Relaxed structures from a DFT study of CHNH adsorbed on Mo/Si-terminated tetragonal MoSi2(110)

They can include metastable forms and reference structures, such as a clean host or a free molecule. Learned potentials proposed many of the starting structures, and made any amorphous part.

A slab (CH2Mo28NSi56), relaxed in rev-vdW-DF2 with the first 42 atoms held:
88
Lattice="12.0174 0 0 -6.0044 10.4182 0 0 0 22.5" pbc="T T F"
Si 10.746 0.245 6
Mo 8.155 0.744 6
Si 5.564 1.243 6
Si 3.021 1.733 6
Mo 0.43 2.232 6
Si 9.857 2.732 6
Si 7.314 3.222 6
Mo 4.723 3.721 6
Si 2.132 4.22 6
Si -0.411 4.71 6
Mo -3.002 5.209 6
Si 6.424 5.708 6
Si 3.881 6.198 6
Mo 1.29 6.697 6
Si -1.301 7.197 6
Si -3.844 7.686 6
Mo 5.583 8.186 6
Si 2.992 8.685 6
Si 0.449 9.175 6
Mo -2.142 9.674 6
Si -4.733 10.173 6
Mo 0 0 8.274
Si 9.426 0.499 8.274
Si 6.884 0.989 8.274
Mo 4.293 1.488 8.274
Si 1.702 1.988 8.274
Si -0.841 2.477 8.274
Mo 8.585 2.977 8.274
Si 5.994 3.476 8.274
Si 3.451 3.966 8.274
Mo 0.86 4.465 8.274
Si -1.731 4.964 8.274
Si 7.744 5.454 8.274
Mo 5.153 5.953 8.274
Si 2.562 6.452 8.274
Si 0.019 6.942 8.274
Mo -2.572 7.441 8.274
Si 6.854 7.941 8.274
Si 4.312 8.431 8.274
Mo 1.721 8.93 8.274
Si -0.871 9.429 8.274
Si -3.413 9.919 8.274
Mo 8.152 0.743 10.529
Mo 0.426 2.223 10.498
Mo 4.724 3.724 10.515
Mo -3.001 5.208 10.519
Mo 5.592 8.189 10.504
Mo -2.149 9.683 10.498
Si 10.744 0.245 10.558
Si 5.563 1.25 10.564
Si 3.014 1.74 10.554
Si 9.857 2.732 10.566
Si 7.314 3.225 10.57
Si 2.134 4.212 10.569
Si -0.417 4.705 10.568
Si 6.432 5.707 10.557
Si 3.885 6.211 10.572
Mo 1.294 6.716 10.613
Si -1.298 7.209 10.56
Si -3.843 7.686 10.56
Si 2.995 8.685 10.592
Si 0.446 9.181 10.572
Si -4.729 10.175 10.551
Mo 4.281 1.497 12.704
Mo 8.583 2.966 12.722
Mo 0.84 4.383 12.698
Mo 5.175 5.968 12.698
Mo -2.558 7.465 12.698
Mo 6.018 10.407 12.694
Si 9.427 0.492 12.819
Si 6.877 0.999 12.828
Si 1.67 1.954 12.802
Si -0.825 2.438 12.802
Si 5.973 3.484 12.822
Si 3.479 3.924 12.839
Si 7.772 5.462 12.825
Si 6.859 7.945 12.818
Si 4.377 8.428 12.809
Mo 1.721 9.009 12.801
Si -0.935 9.469 12.763
Si -3.409 9.93 12.803
Si -1.771 4.922 12.852
Si -0.111 6.782 12.937
Si 2.648 6.247 12.959
C 2.163 7.45 14.318
N 0.782 7.688 14.298
H 0.303 8.107 15.101
H 2.732 7.662 15.23

A slab (CH2Mo28NSi56), relaxed in rev-vdW-DF2 with the first 42 atoms held:
88
Lattice="12.0174 0 0 -6.0044 10.4182 0 0 0 22.5" pbc="T T F"
Si 10.746 0.245 6
Mo 8.155 0.744 6
Si 5.564 1.243 6
Si 3.021 1.733 6
Mo 0.43 2.232 6
Si 9.857 2.732 6
Si 7.314 3.222 6
Mo 4.723 3.721 6
Si 2.132 4.22 6
Si -0.411 4.71 6
Mo -3.002 5.209 6
Si 6.424 5.708 6
Si 3.881 6.198 6
Mo 1.29 6.697 6
Si -1.301 7.197 6
Si -3.844 7.686 6
Mo 5.583 8.186 6
Si 2.992 8.685 6
Si 0.449 9.175 6
Mo -2.142 9.674 6
Si -4.733 10.173 6
Mo 0 0 8.274
Si 9.426 0.499 8.274
Si 6.884 0.989 8.274
Mo 4.293 1.488 8.274
Si 1.702 1.988 8.274
Si -0.841 2.477 8.274
Mo 8.585 2.977 8.274
Si 5.994 3.476 8.274
Si 3.451 3.966 8.274
Mo 0.86 4.465 8.274
Si -1.731 4.964 8.274
Si 7.744 5.454 8.274
Mo 5.153 5.953 8.274
Si 2.562 6.452 8.274
Si 0.019 6.942 8.274
Mo -2.572 7.441 8.274
Si 6.854 7.941 8.274
Si 4.312 8.431 8.274
Mo 1.721 8.93 8.274
Si -0.871 9.429 8.274
Si -3.413 9.919 8.274
Mo 8.155 0.743 10.521
Mo 0.425 2.222 10.511
Si 7.336 3.228 10.529
Si 2.112 4.216 10.541
Mo -2.997 5.219 10.503
Mo 1.295 6.697 10.523
Mo 5.586 8.19 10.499
Mo -2.144 9.666 10.497
Si 10.741 0.237 10.565
Si 5.559 1.23 10.594
Si 3.02 1.724 10.589
Si 9.871 2.73 10.558
Mo 4.721 3.721 10.61
Si -0.428 4.712 10.554
Si 6.425 5.72 10.59
Si 3.891 6.207 10.607
Si -1.292 7.202 10.563
Si -3.846 7.69 10.556
Si 2.994 8.684 10.564
Si 0.452 9.175 10.567
Si -4.728 10.169 10.559
Mo 8.62 2.992 12.693
Mo 0.806 4.454 12.694
Mo -2.557 7.479 12.702
Mo 1.725 8.928 12.721
Mo 6.003 10.379 12.706
Si 9.41 0.518 12.827
Mo 4.291 1.493 12.786
Si 1.629 1.97 12.83
Si -0.814 2.444 12.84
Si 6.162 3.36 12.804
Si 3.244 4.025 12.828
Si -1.764 4.998 12.832
Si 7.82 5.476 12.806
Mo 5.192 5.963 12.797
Si 0.038 6.925 12.827
Si 6.847 7.939 12.794
Si 4.338 8.381 12.787
Si -0.894 9.47 12.789
Si -3.397 9.918 12.798
Si 6.935 0.97 12.87
Si 2.509 6.456 12.873
C 4.203 3.272 14.236
N 5.397 4.165 14.23
H 5.932 4.232 15.104
H 3.742 3.112 15.22

A slab (CH2Mo28NSi56), relaxed in rev-vdW-DF2 with the first 42 atoms held:
88
Lattice="12.0174 0 0 -6.0044 10.4182 0 0 0 22.5" pbc="T T F"
Si 10.746 0.245 6
Mo 8.155 0.744 6
Si 5.564 1.243 6
Si 3.021 1.733 6
Mo 0.43 2.232 6
Si 9.857 2.732 6
Si 7.314 3.222 6
Mo 4.723 3.721 6
Si 2.132 4.22 6
Si -0.411 4.71 6
Mo -3.002 5.209 6
Si 6.424 5.708 6
Si 3.881 6.198 6
Mo 1.29 6.697 6
Si -1.301 7.197 6
Si -3.844 7.686 6
Mo 5.583 8.186 6
Si 2.992 8.685 6
Si 0.449 9.175 6
Mo -2.142 9.674 6
Si -4.733 10.173 6
Mo 0 0 8.274
Si 9.426 0.499 8.274
Si 6.884 0.989 8.274
Mo 4.293 1.488 8.274
Si 1.702 1.988 8.274
Si -0.841 2.477 8.274
Mo 8.585 2.977 8.274
Si 5.994 3.476 8.274
Si 3.451 3.966 8.274
Mo 0.86 4.465 8.274
Si -1.731 4.964 8.274
Si 7.744 5.454 8.274
Mo 5.153 5.953 8.274
Si 2.562 6.452 8.274
Si 0.019 6.942 8.274
Mo -2.572 7.441 8.274
Si 6.854 7.941 8.274
Si 4.312 8.431 8.274
Mo 1.721 8.93 8.274
Si -0.871 9.429 8.274
Si -3.413 9.919 8.274
Mo 8.157 0.752 10.513
Si 3.024 1.748 10.549
Mo 0.426 2.226 10.508
Mo 4.74 3.713 10.511
Si -0.409 4.701 10.542
Mo -2.997 5.215 10.514
Mo 1.287 6.689 10.55
Mo 5.583 8.185 10.514
Mo -2.144 9.676 10.503
Si 10.741 0.242 10.561
Si 5.565 1.243 10.569
Si 9.866 2.732 10.57
Si 7.317 3.226 10.564
Si 6.431 5.707 10.556
Si 3.872 6.178 10.581
Si -1.296 7.201 10.561
Si -3.846 7.686 10.563
Si 2.992 8.682 10.58
Si 0.449 9.183 10.561
Si -4.731 10.166 10.555
Si 2.143 4.226 10.661
Mo 4.264 1.494 12.711
Mo 8.607 2.986 12.712
Mo 5.162 5.943 12.692
Mo -2.564 7.448 12.71
Mo 1.702 8.961 12.717
Mo 6.015 10.405 12.701
Si 9.404 0.512 12.819
Si 6.903 1.013 12.812
Si 1.69 1.937 12.755
Si -0.804 2.447 12.841
Si 6.006 3.488 12.833
Mo 0.86 4.438 12.824
Si -1.725 4.973 12.796
Si 7.78 5.459 12.833
Si 0.004 6.983 12.806
Si 6.833 7.923 12.82
Si 4.358 8.441 12.845
Si -0.895 9.463 12.801
Si -3.401 9.898 12.794
Si 2.659 6.621 13.027
Si 3.604 3.934 13.13
C 1.869 5.63 14.429
N 2.333 4.308 14.468
H 2.134 3.713 15.278
H 1.369 6.034 15.315
